Relaxed structures: P63mc BeO(10-10) on P6322 BaAl2O4(10-10)

4 cells of BeO(10-10) on 1 of BaAl2O4(10-10), with [1-210] along [1-210]; the film is strained by +1.5% and −3.6% in the plane and +0.7% along its normal. The learned potential PET-MAD placed the film on the substrate, for up to three pairs of terminations. DFT then relaxed up to 6 Å on each side of the interface, with the rest of the substrate held and the rest of the film rigid, and the same atoms of each slab alone.

The interface (20 Al, 10 Ba, 56 Be and 96 O atoms), relaxed in r2SCAN+rVV10:
182
Lattice="5.1834 0 0 0 8.8667 0 0 0 51.2" pbc="T T F"
O 0.01 6.65 6.791
O 1.659 0.217 6.941
O 3.529 4.227 6.942
Al 4.998 5.011 7.103
Al 0.196 8.29 7.107
O 4.262 0.03 8.236
O 0.925 4.395 8.234
Al 2.592 0.54 8.361
Al 2.598 3.892 8.362
O 2.599 2.216 8.837
O 3.361 4.617 9.795
O 1.825 8.683 9.793
Ba 0.003 2.218 9.854
Ba 5.183 6.651 10.068
Al 2.599 4.919 11.341
Al 2.585 8.382 11.342
O 4.266 0 11.426
O 0.919 4.433 11.426
O 2.593 6.651 11.494
O 1.68 0 12.756
Al 0 0.477 12.838
O 0 2.217 12.838
Al 0 3.956 12.838
O 3.503 4.433 12.756
O 4.415 0 14.334
Ba 2.592 2.217 14.334
O 0.769 4.433 14.334
Ba 2.592 6.65 14.334
Al 0 4.911 15.831
O 0 6.65 15.831
Al 0 8.389 15.831
O 1.68 0 15.913
O 3.503 4.433 15.913
O 4.272 0 17.245
O 0.911 4.433 17.245
Al 2.592 0.477 17.327
O 2.592 2.217 17.327
Al 2.592 3.956 17.327
O 1.823 0 18.823
Ba 0 2.217 18.823
O 3.361 4.433 18.823
Ba 0 6.65 18.823
Al 2.592 4.911 20.32
O 2.592 6.65 20.32
Al 2.592 8.389 20.32
O 4.272 0 20.402
O 0.911 4.433 20.402
O 1.68 0 21.734
O 3.503 4.433 21.734
Al 0 0.477 21.816
O 0 2.217 21.816
Al 0 3.956 21.816
O 4.343 0.029 23.281
O 0.837 4.417 23.287
Ba 2.557 6.647 23.287
Ba 2.587 2.197 23.381
O 5.029 6.618 24.639
Al 0.071 4.888 24.777
Al 5.056 8.364 24.77
O 3.679 4.201 24.999
O 1.536 8.829 24.97
O 1.101 4.609 26.18
O 4.097 8.8 26.18
O 2.466 2.171 26.343
Al 2.422 0.407 26.431
Al 2.693 3.924 26.434
Ba 5.14 2.217 27.385
Ba 5.112 6.672 27.503
O 3.564 4.328 27.889
O 1.611 8.72 27.878
Be 1.391 0.195 29.454
Be 3.739 4.621 29.473
O 1.249 1.784 29.637
O 3.863 1.715 29.651
O 1.255 6.149 29.683
O 3.864 6.209 29.684
Be 3.871 0.227 29.95
Be 1.248 4.657 29.955
Be 2.543 2.323 30.333
O 5.105 3.972 30.334
O 0.015 8.405 30.324
Be 5.161 2.305 30.406
O 2.547 3.979 30.411
Be 5.141 6.739 30.439
Be 2.57 6.759 30.361
O 2.572 8.419 30.414
Be 0.003 0.107 31.963
Be 2.546 0.114 31.977
O 2.558 1.763 31.956
O 5.152 1.759 31.965
Be 2.572 4.544 31.979
Be 5.116 4.536 31.967
O 2.559 6.196 31.97
O 5.15 6.192 31.983
Be 1.268 2.316 32.744
Be 3.848 2.304 32.747
O 1.252 3.983 32.745
O 3.867 8.419 32.743
O 3.85 3.972 32.763
Be 1.27 6.74 32.755
Be 3.849 6.752 32.752
O 1.268 8.408 32.762
Be 1.263 0.103 34.308
Be 3.855 0.103 34.308
O 1.263 1.762 34.295
O 3.854 1.762 34.295
Be 1.263 4.537 34.308
Be 3.855 4.537 34.308
O 1.263 6.195 34.295
O 3.854 6.195 34.295
Be 2.559 2.32 35.094
Be 5.15 2.32 35.094
O 2.559 3.979 35.108
O 5.151 3.979 35.108
Be 2.559 6.754 35.094
Be 5.15 6.754 35.094
O 2.559 8.412 35.108
O 5.151 8.412 35.108
O 2.559 1.762 36.639
O 5.15 1.762 36.639
O 2.559 6.195 36.639
O 5.15 6.195 36.639
Be 2.559 0.103 36.652
Be 5.151 0.103 36.652
Be 2.559 4.537 36.652
Be 5.151 4.537 36.652
Be 1.263 2.32 37.438
Be 3.855 2.32 37.438
Be 1.263 6.754 37.438
Be 3.855 6.754 37.438
O 1.263 3.979 37.452
O 3.855 3.979 37.452
O 1.263 8.412 37.452
O 3.855 8.412 37.452
Be 1.263 0.103 38.996
Be 3.855 0.103 38.996
O 1.263 1.762 38.983
O 3.854 1.762 38.983
Be 1.263 4.537 38.996
Be 3.855 4.537 38.996
O 1.263 6.195 38.983
O 3.854 6.195 38.983
Be 2.559 2.32 39.782
Be 5.15 2.32 39.782
O 2.559 3.979 39.795
O 5.151 3.979 39.795
Be 2.559 6.754 39.782
Be 5.15 6.754 39.782
O 2.559 8.412 39.795
O 5.151 8.412 39.795
Be 2.559 0.092 41.347
Be 5.151 0.092 41.347
O 2.558 1.76 41.327
O 5.15 1.76 41.327
Be 2.559 4.525 41.347
Be 5.151 4.525 41.347
O 2.558 6.193 41.327
O 5.15 6.193 41.327
Be 1.263 2.336 42.078
Be 3.854 2.336 42.078
O 1.263 3.974 42.124
O 3.854 3.974 42.124
Be 1.263 6.769 42.078
Be 3.854 6.769 42.078
O 1.263 8.407 42.124
O 3.854 8.407 42.124
O 1.262 1.76 43.697
O 3.854 1.76 43.697
O 1.262 6.193 43.697
O 3.854 6.193 43.697
Be 1.26 0.093 43.775
Be 3.852 0.093 43.775
Be 1.26 4.526 43.775
Be 3.852 4.526 43.775
Be 2.558 2.475 44.196
Be 5.15 2.475 44.196
Be 2.558 6.909 44.196
Be 5.15 6.909 44.196
O 2.556 3.954 44.437
O 5.147 3.954 44.437
O 2.556 8.387 44.437
O 5.147 8.387 44.437

The slab of P6322 BaAl2O4(10-10) alone (20 Al, 10 Ba and 40 O atoms), relaxed in r2SCAN+rVV10:
70
Lattice="5.1834 0 0 0 8.8667 0 0 0 34.56" pbc="T T F"
O 0.01 6.65 6.796
O 1.659 0.217 6.946
O 3.529 4.227 6.947
Al 4.998 5.011 7.108
Al 0.196 8.29 7.112
O 4.262 0.03 8.241
O 0.925 4.395 8.239
Al 2.592 0.54 8.366
Al 2.598 3.892 8.367
O 2.599 2.216 8.842
O 3.361 4.617 9.8
O 1.825 8.683 9.798
Ba 0.003 2.218 9.86
Ba 5.183 6.651 10.073
Al 2.599 4.919 11.347
Al 2.585 8.382 11.347
O 4.266 0 11.431
O 0.919 4.433 11.431
O 2.593 6.651 11.499
O 1.68 0 12.761
Al 0 0.477 12.843
O 0 2.217 12.843
Al 0 3.956 12.843
O 3.503 4.433 12.761
O 4.415 0 14.339
Ba 2.592 2.217 14.339
O 0.769 4.433 14.339
Ba 2.592 6.65 14.339
Al 0 4.911 15.836
O 0 6.65 15.836
Al 0 8.389 15.836
O 1.68 0 15.918
O 3.503 4.433 15.918
O 4.272 0 17.25
O 0.911 4.433 17.25
Al 2.592 0.477 17.332
O 2.592 2.217 17.332
Al 2.592 3.956 17.332
O 1.823 0 18.828
Ba 0 2.217 18.828
O 3.361 4.433 18.828
Ba 0 6.65 18.828
Al 2.592 4.911 20.325
O 2.592 6.65 20.325
Al 2.592 8.389 20.325
O 4.272 0 20.407
O 0.911 4.433 20.407
O 1.68 0 21.739
O 3.503 4.433 21.739
Al 0 0.477 21.821
O 0 2.217 21.821
Al 0 3.956 21.821
Ba 2.586 2.188 23.344
O 0.795 4.48 23.298
Ba 2.576 6.647 23.294
O 4.376 8.834 23.285
Al 0.028 4.882 24.818
Al 5.112 8.388 24.803
O 1.599 0.032 24.866
O 3.622 4.164 24.917
O 5.026 6.631 24.851
O 4.171 0.045 26.194
O 1.04 4.528 26.214
Al 2.439 0.381 26.395
Al 2.685 3.937 26.409
O 2.445 2.166 26.5
Ba 5.119 2.256 27.509
Ba 5.051 6.676 27.638
O 1.644 8.521 27.737
O 3.637 4.433 27.762

The strained slab of P63mc BeO(10-10) alone (56 Be and 56 O atoms), relaxed in r2SCAN+rVV10:
112
Lattice="5.1834 0 0 0 8.8667 0 0 0 28" pbc="T T F"
O 1.261 1.737 6.6
O 3.853 1.737 6.6
O 1.261 6.171 6.6
O 3.853 6.171 6.6
Be 1.261 0.26 6.827
Be 3.853 0.26 6.827
Be 1.261 4.694 6.827
Be 3.853 4.694 6.827
Be 2.557 2.312 7.252
Be 5.148 2.312 7.252
O 2.557 3.983 7.332
O 5.148 3.983 7.332
Be 2.557 6.745 7.252
Be 5.148 6.745 7.252
O 2.557 8.416 7.332
O 5.148 8.417 7.332
O 2.557 1.76 8.916
O 5.149 1.759 8.916
O 2.557 6.193 8.916
O 5.149 6.193 8.916
Be 2.557 0.119 8.956
Be 5.149 0.119 8.956
Be 2.557 4.553 8.956
Be 5.149 4.553 8.956
Be 1.261 2.307 9.691
Be 3.853 2.307 9.691
O 1.261 3.979 9.712
O 3.853 3.979 9.712
Be 1.261 6.74 9.691
Be 3.853 6.74 9.691
O 1.261 8.413 9.712
O 3.853 8.413 9.712
O 1.261 1.763 11.249
O 3.853 1.763 11.249
O 1.261 6.196 11.249
O 3.853 6.196 11.249
Be 1.261 0.104 11.263
Be 3.853 0.104 11.263
Be 1.261 4.538 11.263
Be 3.853 4.538 11.263
Be 2.557 2.321 12.049
Be 5.149 2.321 12.049
Be 2.557 6.755 12.049
Be 5.149 6.755 12.049
O 2.557 3.98 12.062
O 5.149 3.98 12.062
O 2.557 8.413 12.062
O 5.149 8.413 12.062
Be 2.557 0.104 13.607
Be 5.149 0.104 13.607
O 2.557 1.763 13.594
O 5.149 1.763 13.594
Be 2.557 4.538 13.607
Be 5.149 4.538 13.607
O 2.557 6.196 13.594
O 5.149 6.196 13.594
Be 1.261 2.321 14.392
Be 3.853 2.321 14.392
O 1.262 3.98 14.406
O 3.853 3.98 14.406
Be 1.261 6.755 14.392
Be 3.853 6.755 14.392
O 1.262 8.413 14.406
O 3.853 8.413 14.406
O 1.261 1.763 15.937
O 3.853 1.763 15.937
O 1.261 6.196 15.937
O 3.853 6.196 15.937
Be 1.261 0.104 15.951
Be 3.853 0.104 15.951
Be 1.261 4.538 15.951
Be 3.853 4.538 15.951
Be 2.557 2.321 16.736
Be 5.149 2.321 16.736
Be 2.557 6.755 16.736
Be 5.149 6.755 16.736
O 2.557 3.98 16.75
O 5.149 3.98 16.75
O 2.557 8.413 16.75
O 5.149 8.413 16.75
Be 2.557 0.092 18.302
Be 5.149 0.092 18.302
O 2.557 1.76 18.282
O 5.149 1.76 18.282
Be 2.557 4.526 18.302
Be 5.149 4.526 18.302
O 2.557 6.194 18.282
O 5.149 6.194 18.282
Be 1.261 2.337 19.032
Be 3.853 2.337 19.032
Be 1.261 6.77 19.032
Be 3.853 6.77 19.032
O 1.261 3.975 19.079
O 3.853 3.975 19.079
O 1.261 8.408 19.079
O 3.853 8.408 19.079
Be 1.259 0.093 20.73
Be 3.85 0.093 20.73
O 1.261 1.761 20.652
O 3.852 1.761 20.652
Be 1.259 4.527 20.73
Be 3.85 4.527 20.73
O 1.261 6.194 20.652
O 3.852 6.194 20.652
Be 2.556 2.476 21.151
Be 5.148 2.476 21.151
Be 2.556 6.909 21.151
Be 5.148 6.909 21.151
O 2.554 3.954 21.392
O 5.146 3.954 21.392
O 2.554 8.388 21.392
O 5.146 8.388 21.392

The interface (20 Al, 10 Ba, 56 Be and 96 O atoms), relaxed in r2SCAN+rVV10:
182
Lattice="5.1834 0 0 0 8.8667 0 0 0 50.4" pbc="T T F"
O 4.153 0.147 6.709
O 1.029 4.288 6.704
Ba 2.593 2.218 6.82
Ba 2.594 6.656 6.941
O 0 6.649 7.969
Al 0.137 4.872 8.058
Al 5.048 8.427 8.062
O 1.555 0.036 8.261
O 3.63 4.395 8.257
O 2.595 2.217 9.629
O 1.014 4.578 9.577
O 4.169 8.718 9.578
Al 2.537 0.462 9.656
Al 2.648 3.971 9.654
Ba 0 6.651 11.109
O 1.783 0.033 11.171
Ba 0 2.219 11.157
O 3.397 4.4 11.171
Al 2.592 4.911 12.64
O 2.592 6.65 12.64
Al 2.592 8.389 12.64
O 4.272 0 12.722
O 0.911 4.433 12.722
O 1.68 0 14.054
Al 0 0.477 14.136
O 0 2.217 14.136
Al 0 3.956 14.136
O 3.503 4.433 14.054
O 4.415 0 15.632
Ba 2.592 2.217 15.632
O 0.769 4.433 15.632
Ba 2.592 6.65 15.632
Al 0 4.911 17.129
O 0 6.65 17.129
Al 0 8.389 17.129
O 1.68 0 17.211
O 3.503 4.433 17.211
O 4.272 0 18.543
O 0.911 4.433 18.543
Al 2.592 0.477 18.625
O 2.592 2.217 18.625
Al 2.592 3.956 18.625
O 1.823 0 20.121
Ba 0 2.217 20.121
O 3.361 4.433 20.121
Ba 0 6.65 20.121
Al 2.592 4.911 21.618
O 2.592 6.65 21.618
Al 2.592 8.389 21.618
O 4.272 0 21.7
O 0.911 4.433 21.7
O 1.677 0.009 23.012
O 3.48 4.357 23.012
Al 0.004 0.475 23.126
O 0.06 2.235 23.245
Al 0.006 3.993 23.158
Ba 2.582 6.583 24.544
O 4.347 8.781 24.55
Ba 2.662 2.115 24.569
O 0.656 4.735 24.618
O 1.531 8.53 26.028
Al 5.144 5.1 26.205
Al 4.966 8.415 26.154
O 3.725 4.04 26.266
O 4.499 6.731 26.407
O 4.101 0.72 27.246
O 1.438 5.215 27.296
Al 2.375 0.256 27.392
O 1.862 1.993 27.375
Al 2.548 3.728 27.521
Be 1.549 6.13 28.691
O 1.681 7.956 28.749
Be 4.2 1.685 28.759
O 4.065 3.399 28.865
Be 1.581 1.963 28.987
Be 4.175 6.364 29.139
O 4.206 7.845 29.081
O 1.613 3.518 29.153
O 0.305 1.254 29.641
Be 0.216 4.019 29.648
O 2.87 5.675 29.65
Be 0.34 8.456 29.619
O 2.888 1.205 29.674
O 0.281 5.678 29.658
Be 2.924 8.405 29.753
Be 2.913 4.014 29.854
Be 0.283 1.799 31.228
O 0.261 3.459 31.247
Be 0.312 6.243 31.242
O 0.336 7.895 31.237
Be 2.899 1.778 31.25
O 2.898 3.446 31.324
Be 2.866 6.238 31.263
O 2.879 7.878 31.281
O 1.589 1.246 32.04
O 4.189 1.226 32.044
Be 1.568 3.997 32.047
O 1.586 5.663 32.045
O 4.182 5.683 32.036
Be 4.206 8.433 32.034
Be 4.191 4.012 32.071
Be 1.592 8.452 32.052
Be 1.592 1.795 33.601
Be 4.184 1.795 33.601
O 1.592 3.453 33.588
O 4.184 3.453 33.588
Be 1.592 6.228 33.601
Be 4.184 6.228 33.601
O 1.592 7.886 33.588
O 4.184 7.886 33.588
O 0.296 1.237 34.401
O 2.888 1.237 34.401
Be 0.296 4.012 34.387
Be 2.888 4.012 34.387
O 0.296 5.67 34.401
O 2.888 5.67 34.401
Be 0.296 8.445 34.387
Be 2.888 8.445 34.387
Be 0.296 1.795 35.945
Be 2.888 1.795 35.945
O 0.296 3.453 35.932
O 2.888 3.453 35.932
Be 0.296 6.228 35.945
Be 2.888 6.228 35.945
O 0.296 7.886 35.932
O 2.888 7.886 35.932
O 1.592 1.237 36.745
O 4.184 1.237 36.745
Be 1.592 4.012 36.731
Be 4.184 4.012 36.731
O 1.592 5.67 36.745
O 4.184 5.67 36.745
Be 1.592 8.445 36.731
Be 4.184 8.445 36.731
Be 1.592 1.795 38.289
Be 4.184 1.795 38.289
O 1.592 3.453 38.276
O 4.184 3.453 38.276
Be 1.592 6.228 38.289
Be 4.184 6.228 38.289
O 1.592 7.886 38.276
O 4.184 7.886 38.276
O 0.296 1.237 39.089
O 2.888 1.237 39.089
Be 0.296 4.012 39.075
Be 2.888 4.012 39.075
O 0.296 5.67 39.089
O 2.888 5.67 39.089
Be 0.296 8.445 39.075
Be 2.888 8.445 39.075
Be 0.296 1.783 40.641
Be 2.888 1.783 40.641
O 0.296 3.451 40.62
O 2.888 3.451 40.62
Be 0.296 6.216 40.641
Be 2.888 6.216 40.641
O 0.296 7.884 40.62
O 2.888 7.884 40.62
O 1.592 1.232 41.417
O 4.183 1.232 41.417
Be 1.592 4.027 41.371
Be 4.183 4.027 41.371
O 1.592 5.665 41.417
O 4.183 5.665 41.417
Be 1.592 8.46 41.371
Be 4.183 8.46 41.371
O 1.591 3.451 42.99
O 4.183 3.451 42.99
O 1.591 7.885 42.99
O 4.183 7.885 42.99
Be 1.589 1.784 43.068
Be 4.181 1.784 43.068
Be 1.589 6.217 43.068
Be 4.181 6.217 43.068
Be 0.295 4.166 43.489
Be 2.887 4.166 43.489
Be 0.295 8.6 43.489
Be 2.887 8.6 43.489
O 0.293 1.211 43.73
O 2.885 1.211 43.73
O 0.293 5.645 43.73
O 2.885 5.645 43.73

The slab of P6322 BaAl2O4(10-10) alone (20 Al, 10 Ba and 40 O atoms), relaxed in r2SCAN+rVV10:
70
Lattice="5.1834 0 0 0 8.8667 0 0 0 34.56" pbc="T T F"
O 4.153 0.147 6.8
O 1.029 4.288 6.794
Ba 2.593 2.218 6.911
Ba 2.594 6.656 7.032
Al 0.137 4.872 8.149
O 0 6.649 8.06
Al 5.048 8.427 8.152
O 3.63 4.395 8.347
O 1.555 0.036 8.351
Al 2.537 0.462 9.747
O 2.595 2.217 9.72
Al 2.648 3.971 9.745
O 1.014 4.578 9.668
O 4.169 8.718 9.668
Ba 0 2.219 11.248
Ba 0 6.651 11.2
O 1.783 0.033 11.262
O 3.397 4.4 11.262
Al 2.592 4.911 12.73
O 2.592 6.65 12.73
Al 2.592 8.389 12.73
O 4.272 0 12.813
O 0.911 4.433 12.813
O 1.68 0 14.144
O 3.503 4.433 14.144
Al 0 0.477 14.227
O 0 2.217 14.227
Al 0 3.956 14.227
O 4.415 0 15.723
Ba 2.592 2.217 15.723
O 0.769 4.433 15.723
Ba 2.592 6.65 15.723
Al 0 4.911 17.219
O 0 6.65 17.219
Al 0 8.389 17.219
O 1.68 0 17.302
O 3.503 4.433 17.302
O 4.272 0 18.633
O 0.911 4.433 18.633
Al 2.592 0.477 18.716
O 2.592 2.217 18.716
Al 2.592 3.956 18.716
O 1.823 0 20.212
Ba 0 2.217 20.212
O 3.361 4.433 20.212
Ba 0 6.65 20.212
Al 2.592 4.911 21.708
O 2.592 6.65 21.708
Al 2.592 8.389 21.708
O 4.272 0 21.79
O 0.911 4.433 21.79
O 1.674 0.001 23.124
O 0 2.216 23.054
O 3.509 4.433 23.123
Al 5.176 0.485 23.207
Al 0.008 3.948 23.207
Ba 2.592 2.217 24.479
Ba 2.592 6.65 24.691
O 4.412 0.184 24.755
O 0.772 4.249 24.754
O 0 6.649 25.699
Al 0.005 4.977 26.184
Al 5.18 8.322 26.184
O 3.518 4.466 26.308
O 1.667 8.832 26.308
Al 2.784 0.575 27.434
Al 2.401 3.857 27.435
O 0.945 4.66 27.6
O 4.24 8.64 27.6
O 2.592 2.216 27.75
